Relaxed structures from a DFT study of Ca on Zn's site at the coherent twin boundary on (111) in ZnTe (F-43m)

They can include metastable forms and reference structures, such as a clean host or a free molecule. Learned potentials proposed many of the starting structures, and made any amorphous part.

A guest at one site (CaTe120Zn119), relaxed in r2SCAN:
240
Lattice="12.9704 -7.4884 0 0 14.9769 0 0 0 35.3345" pbc="T T T"
Te 10.807 -3.746 2.623
Te 4.321 -0.001 2.623
Te 8.645 -0.001 2.608
Te 12.969 -0.001 2.62
Te 2.16 3.743 2.623
Te 6.483 3.743 2.62
Te 10.807 3.743 2.623
Te 4.322 7.487 2.608
Te 8.646 7.487 2.623
Te 12.969 7.487 2.623
Te 2.16 11.232 2.623
Te 6.484 11.231 2.62
Zn 12.969 -4.994 3.504
Zn 6.488 -1.247 3.493
Zn 10.804 -1.247 3.492
Zn 4.323 2.495 3.502
Zn 8.645 2.49 3.492
Zn 12.969 2.494 3.502
Zn 2.164 6.242 3.492
Zn 6.48 6.241 3.492
Zn 10.808 6.24 3.504
Zn 4.322 9.979 3.493
Zn 8.645 9.984 3.501
Zn 2.16 13.728 3.504
Te 6.495 -1.247 6.135
Te 10.8 -1.241 6.135
Te -0.001 2.499 6.149
Te 4.323 2.495 6.147
Te 8.643 2.484 6.135
Te 2.169 6.248 6.135
Te 6.473 6.242 6.135
Te 10.804 6.237 6.149
Te -0.001 9.983 6.147
Te 4.326 9.973 6.135
Te 8.646 9.984 6.147
Te 2.164 13.726 6.149
Zn 10.806 -6.24 7.033
Zn 8.65 -2.499 7.035
Zn 2.163 1.248 7.034
Zn 6.481 1.244 7.035
Zn 10.807 1.251 7.035
Zn -0.001 5.012 6.998
Zn 4.319 4.99 7.035
Zn 8.628 4.981 6.998
Zn 2.162 8.74 7.035
Zn 6.487 8.733 7.035
Zn -0.001 12.478 7.034
Zn 4.34 12.47 6.998
Te 4.365 -2.521 9.643
Te 0 5.04 9.643
Te 8.605 4.968 9.642
Te 10.81 -6.242 9.69
Te 8.658 -2.499 9.693
Te 2.16 1.246 9.69
Te 6.477 1.24 9.693
Te 10.805 1.258 9.693
Te 4.312 4.989 9.693
Te 2.165 8.747 9.693
Te 6.493 8.728 9.693
Te 0 12.482 9.69
Zn 2.209 -1.276 10.508
Zn 0 2.55 10.508
Zn 10.761 6.213 10.508
Zn 8.65 -4.995 10.585
Zn 6.495 -1.255 10.58
Zn 10.809 -1.237 10.58
Zn 4.32 2.494 10.585
Zn 8.637 2.49 10.58
Zn 6.476 6.234 10.58
Zn 2.161 6.251 10.58
Zn 0 9.988 10.585
Zn 4.334 9.979 10.58
Te 2.404 -1.387 13.127
Te 0.001 2.777 13.126
Te 10.567 6.1 13.126
Te 8.655 -4.996 13.235
Te 6.536 -1.266 13.228
Te 10.8 -1.195 13.228
Te 4.317 2.492 13.235
Te 8.607 2.463 13.228
Te 6.436 6.222 13.228
Te 2.171 6.293 13.228
Te 0.001 9.993 13.235
Te 4.365 9.952 13.228
Zn 6.498 -3.75 14.124
Zn 10.773 -3.671 14.12
Ca 0 0.001 14.145
Zn 4.405 -0.005 14.12
Zn 8.648 0.001 14.133
Zn 6.474 3.738 14.124
Zn 10.765 3.676 14.119
Zn 2.2 3.817 14.12
Zn 0.001 7.502 14.124
Zn 4.324 7.489 14.133
Zn 8.567 7.484 14.119
Zn 2.207 11.166 14.12
Te 6.487 -3.744 16.772
Te 10.807 -3.743 16.772
Te 4.327 0.003 16.772
Te 8.648 0.001 16.779
Te 2.166 3.746 16.773
Te 6.486 3.745 16.772
Te 10.811 3.742 16.772
Te 0.001 7.49 16.772
Te 4.324 7.489 16.779
Te 8.646 7.492 16.772
Te 2.162 11.23 16.772
Te 0.001 0.001 17.102
Zn 10.762 -6.212 17.74
Zn 4.324 -2.495 17.656
Zn 8.647 -2.495 17.661
Zn 6.488 1.25 17.662
Zn 10.81 1.248 17.661
Zn 2.211 1.276 17.74
Zn 0.001 4.993 17.656
Zn 4.326 4.993 17.662
Zn 8.648 4.993 17.656
Zn 2.162 8.736 17.662
Zn 6.485 8.738 17.661
Zn 0.001 12.426 17.74
Te 4.323 -2.494 20.304
Te 8.642 -2.494 20.31
Te 10.812 1.243 20.31
Te 6.491 1.254 20.31
Te 0.001 4.991 20.304
Te 4.331 4.995 20.31
Te 8.65 4.994 20.304
Te 2.161 8.731 20.31
Te 6.482 8.742 20.31
Te 10.779 -6.222 20.373
Te 2.194 1.267 20.373
Te 0.001 12.446 20.373
Zn 8.62 -4.975 21.227
Zn 10.808 -1.253 21.189
Zn 2.166 -1.249 21.202
Zn 6.483 -1.242 21.189
Zn 0.001 2.501 21.202
Zn 4.352 2.513 21.227
Zn 8.654 2.498 21.189
Zn 2.165 6.236 21.189
Zn 6.49 6.246 21.189
Zn 10.806 6.239 21.202
Zn 0.001 9.953 21.227
Zn 4.319 9.986 21.189
Te 10.809 -1.25 23.836
Te 2.165 -1.249 23.848
Te 6.484 -1.246 23.836
Te 0.001 2.5 23.848
Te 8.65 2.498 23.836
Te 2.163 6.238 23.836
Te 6.488 6.243 23.836
Te 10.807 6.24 23.848
Te 4.321 9.986 23.836
Te 8.635 -4.985 23.863
Te 4.336 2.504 23.863
Te 0.001 9.971 23.863
Zn 6.474 -3.737 24.735
Zn 10.807 -3.742 24.73
Zn 0.001 0.001 24.727
Zn 4.326 0.001 24.73
Zn 8.647 0.001 24.722
Zn 2.164 3.746 24.73
Zn 10.809 3.742 24.73
Zn 6.498 3.752 24.735
Zn 0.001 7.475 24.735
Zn 4.324 7.489 24.722
Zn 8.645 7.49 24.73
Zn 2.163 11.231 24.73
Te 6.481 -3.742 27.387
Te 10.808 -3.744 27.384
Te 0 0 27.382
Te 4.324 0 27.384
Te 8.647 0 27.378
Te 2.162 3.745 27.384
Te 6.489 3.747 27.387
Te 10.808 3.744 27.384
Te 0 7.484 27.387
Te 4.323 7.489 27.378
Te 8.646 7.489 27.384
Te 2.162 11.232 27.384
Zn 8.645 -4.991 28.264
Zn 2.161 -1.248 28.267
Zn 6.486 -1.246 28.268
Zn 10.806 -1.249 28.268
Zn 0 2.496 28.266
Zn 4.325 2.497 28.264
Zn 8.649 2.494 28.268
Zn 2.164 6.24 28.268
Zn 6.484 6.243 28.268
Zn 10.809 6.24 28.266
Zn 0 9.983 28.264
Zn 4.321 9.983 28.268
Te 8.646 -4.993 30.907
Te 2.161 -1.249 30.909
Te 6.485 -1.248 30.91
Te 10.807 -1.249 30.91
Te -0.001 2.495 30.909
Te 4.322 2.495 30.907
Te 8.646 2.495 30.91
Te 2.161 6.24 30.91
Te 6.484 6.24 30.91
Te 10.808 6.24 30.909
Te -0.001 9.984 30.907
Te 4.322 9.983 30.91
Zn 10.808 -6.241 31.788
Zn 4.322 -2.497 31.787
Zn 8.646 -2.498 31.787
Zn 2.161 1.248 31.788
Zn 6.483 1.248 31.787
Zn 10.809 1.248 31.787
Zn -0.001 4.992 31.787
Zn 4.322 4.99 31.787
Zn 8.646 4.992 31.787
Zn 2.16 8.737 31.787
Zn 6.485 8.737 31.786
Zn -0.001 12.48 31.788
Te 8.646 -2.499 34.43
Te 12.969 -2.497 34.432
Te 2.16 1.247 34.433
Te 6.482 1.247 34.43
Te 10.808 1.248 34.43
Te 4.321 4.989 34.43
Te 8.645 4.991 34.433
Te 12.969 4.992 34.433
Te 2.159 8.737 34.43
Te 6.486 8.736 34.43
Te 10.807 8.735 34.432
Te 4.322 12.48 34.433
Zn 10.808 -3.746 35.312
Zn 4.321 -0.001 35.312
Zn 8.645 -0.001 35.301
Zn 12.969 -0.001 35.31
Zn 2.16 3.743 35.312
Zn 6.483 3.743 35.31
Zn 10.807 3.744 35.312
Zn 4.322 7.487 35.3
Zn 8.646 7.487 35.312
Zn 12.969 7.487 35.313
Zn 2.16 11.232 35.312
Zn 6.484 11.231 35.31

A guest at one site (CaTe120Zn119), relaxed in r2SCAN:
240
Lattice="12.9704 -7.4884 0 0 14.9769 0 0 0 35.3345" pbc="T T T"
Ca 12.969 -7.488 0.007
Te 6.484 -3.744 2.635
Te 10.809 -3.741 2.635
Te 4.325 -0.002 2.635
Te 8.646 0 2.642
Te 2.161 3.747 2.635
Te 6.485 3.745 2.635
Te 10.805 3.743 2.635
Te 0 7.488 2.635
Te 4.323 7.489 2.642
Te 8.644 7.487 2.635
Te 2.164 11.232 2.635
Te 0 0 2.964
Zn 8.646 -4.992 3.52
Zn 6.486 -1.249 3.524
Zn 10.809 -1.247 3.524
Zn 4.323 2.496 3.52
Zn 8.645 2.496 3.524
Zn 2.161 6.242 3.524
Zn 6.484 6.24 3.524
Zn 0 9.984 3.52
Zn 4.324 9.985 3.524
Zn 2.209 -1.275 3.6
Zn 0 2.552 3.601
Zn 10.761 6.213 3.601
Te 8.648 -4.993 6.168
Te 2.192 -1.266 6.233
Te 6.489 -1.253 6.172
Te 10.811 -1.242 6.172
Te 0 2.531 6.233
Te 4.322 2.495 6.168
Te 8.641 2.495 6.172
Te 2.16 6.246 6.172
Te 6.481 6.235 6.172
Te 10.778 6.222 6.233
Te 0 9.986 6.168
Te 4.33 9.983 6.172
Zn 10.805 -6.239 7.069
Zn 4.351 -2.512 7.095
Zn 8.653 -2.496 7.057
Zn 2.165 1.25 7.069
Zn 6.482 1.243 7.057
Zn 10.806 1.253 7.057
Zn 0 5.024 7.095
Zn 4.318 4.992 7.057
Zn 8.62 4.977 7.095
Zn 2.165 8.741 7.057
Zn 6.488 8.731 7.057
Zn 0 12.477 7.069
Te 10.808 -6.24 9.725
Te 4.334 -2.503 9.741
Te 8.651 -2.497 9.714
Te 2.163 1.248 9.725
Te 6.484 1.245 9.714
Te 10.808 1.251 9.714
Te 0 5.004 9.741
Te 4.32 4.991 9.714
Te 8.637 4.986 9.741
Te 2.164 8.739 9.714
Te 6.487 8.733 9.714
Te 0 12.479 9.725
Zn 8.646 -4.992 10.603
Zn 2.165 -1.25 10.605
Zn 6.494 -1.248 10.608
Zn 10.804 -1.241 10.609
Zn 0 2.498 10.605
Zn 4.325 2.496 10.603
Zn 8.643 2.487 10.608
Zn 2.167 6.247 10.608
Zn 6.477 6.241 10.609
Zn 10.806 6.238 10.605
Zn 0 9.982 10.603
Zn 4.327 9.976 10.608
Te 8.647 -4.992 13.246
Te 2.163 -1.249 13.248
Te 0.001 2.496 13.248
Te 4.326 2.496 13.246
Te 10.809 6.24 13.248
Te 0.001 9.983 13.246
Te 6.489 -1.247 13.25
Te 10.807 -1.247 13.25
Te 8.648 2.493 13.25
Te 2.165 6.242 13.25
Te 6.483 6.241 13.25
Te 4.325 9.981 13.25
Zn 6.485 -3.744 14.126
Zn 10.809 -3.745 14.125
Zn 0.001 0 14.127
Zn 4.325 0 14.125
Zn 8.648 0 14.134
Zn 2.163 3.744 14.125
Zn 6.487 3.744 14.126
Zn 10.81 3.743 14.125
Zn 0.001 7.487 14.126
Zn 4.324 7.488 14.134
Zn 8.647 7.488 14.125
Zn 2.162 11.232 14.125
Te 6.485 -3.744 16.77
Te 10.809 -3.745 16.77
Te 0.001 0 16.771
Te 4.324 0 16.77
Te 8.648 0 16.776
Te 2.163 3.744 16.77
Te 6.486 3.744 16.77
Te 10.81 3.744 16.77
Te 0.001 7.487 16.77
Te 4.324 7.488 16.776
Te 8.648 7.488 16.77
Te 2.162 11.232 16.77
Zn 10.809 -6.241 17.65
Zn 4.323 -2.496 17.65
Zn 8.647 -2.498 17.65
Zn 2.162 1.248 17.65
Zn 6.485 1.248 17.65
Zn 10.811 1.248 17.65
Zn 0.001 4.991 17.649
Zn 4.324 4.99 17.65
Zn 8.648 4.992 17.65
Zn 2.161 8.737 17.65
Zn 6.487 8.737 17.65
Zn 0.001 12.48 17.65
Te 10.809 -6.24 20.294
Te 4.324 -2.496 20.294
Te 8.647 -2.497 20.293
Te 2.163 1.248 20.294
Te 6.486 1.249 20.293
Te 10.811 1.248 20.293
Te 0.001 4.992 20.294
Te 4.325 4.991 20.293
Te 8.648 4.992 20.294
Te 2.161 8.736 20.293
Te 6.487 8.738 20.293
Te 0.001 12.48 20.294
Zn 8.648 -4.992 21.175
Zn 2.162 -1.248 21.173
Zn 6.486 -1.247 21.17
Zn 10.808 -1.249 21.17
Zn 0.001 2.495 21.173
Zn 4.324 2.496 21.175
Zn 8.649 2.495 21.17
Zn 2.164 6.24 21.17
Zn 6.486 6.242 21.17
Zn 10.81 6.241 21.173
Zn 0.001 9.985 21.175
Zn 4.323 9.983 21.17
Te 8.645 -4.991 23.819
Te 2.161 -1.248 23.817
Te 6.486 -1.244 23.814
Te 10.806 -1.249 23.814
Te 0 2.495 23.817
Te 4.326 2.498 23.819
Te 8.65 2.494 23.814
Te 2.166 6.239 23.814
Te 6.485 6.244 23.814
Te 10.81 6.241 23.817
Te 0 9.982 23.819
Te 4.321 9.982 23.814
Zn 6.478 -3.74 24.692
Zn 10.809 -3.744 24.7
Zn 0 0 24.705
Zn 4.324 0 24.7
Zn 8.647 0 24.707
Zn 2.162 3.745 24.7
Zn 6.492 3.748 24.692
Zn 10.809 3.744 24.7
Zn 0 7.481 24.692
Zn 4.324 7.488 24.707
Zn 8.647 7.488 24.7
Zn 2.162 11.233 24.7
Te 6.466 -3.733 27.344
Te 6.504 3.756 27.344
Te 0 7.467 27.344
Te 10.807 -3.746 27.354
Te 0 0.001 27.361
Te 4.323 0.003 27.354
Te 8.647 0.001 27.363
Te 2.164 3.743 27.354
Te 10.812 3.744 27.354
Te 4.324 7.489 27.363
Te 8.648 7.492 27.354
Te 2.159 11.232 27.354
Zn 8.626 -4.979 28.209
Zn 10.807 -1.254 28.247
Zn 2.163 -1.248 28.243
Zn 6.481 -1.242 28.247
Zn 0 2.498 28.243
Zn 4.345 2.509 28.209
Zn 8.654 2.498 28.247
Zn 2.164 6.235 28.247
Zn 6.49 6.246 28.247
Zn 10.808 6.24 28.243
Zn 0 9.961 28.209
Zn 4.317 9.986 28.247
Te 8.606 -4.968 30.842
Te 4.364 2.52 30.842
Te 0 9.938 30.842
Te 10.806 -1.258 30.893
Te 2.161 -1.247 30.888
Te 6.477 -1.24 30.893
Te 0 2.496 30.888
Te 8.657 2.5 30.893
Te 2.164 6.23 30.893
Te 6.493 6.248 30.893
Te 10.809 6.241 30.888
Te 4.313 9.989 30.893
Zn 10.762 -6.213 31.7
Zn 2.208 1.275 31.701
Zn 0 12.428 31.701
Zn 4.32 -2.494 31.782
Zn 8.637 -2.49 31.775
Zn 10.809 1.238 31.775
Zn 6.494 1.255 31.774
Zn 0 4.989 31.782
Zn 4.333 4.998 31.775
Zn 8.65 4.995 31.782
Zn 2.161 8.726 31.774
Zn 6.476 8.743 31.775
Te 10.565 -6.1 34.321
Te 2.403 1.388 34.322
Te 0 12.202 34.322
Te 4.315 -2.491 34.433
Te 8.606 -2.462 34.425
Te 10.799 1.196 34.425
Te 6.534 1.267 34.425
Te 0 4.984 34.433
Te 4.364 5.026 34.425
Te 8.654 4.997 34.433
Te 2.17 8.684 34.425
Te 6.435 8.755 34.425
Zn 6.473 -3.737 35.321
Zn 10.764 -3.677 35.317
Zn 4.404 0.006 35.317
Zn 8.646 0 35.33
Zn 10.773 3.672 35.317
Zn 2.206 3.811 35.317
Zn 6.496 3.751 35.321
Zn -0.001 7.476 35.321
Zn 4.323 7.489 35.33
Zn 8.566 7.494 35.317
Zn 2.197 11.161 35.317
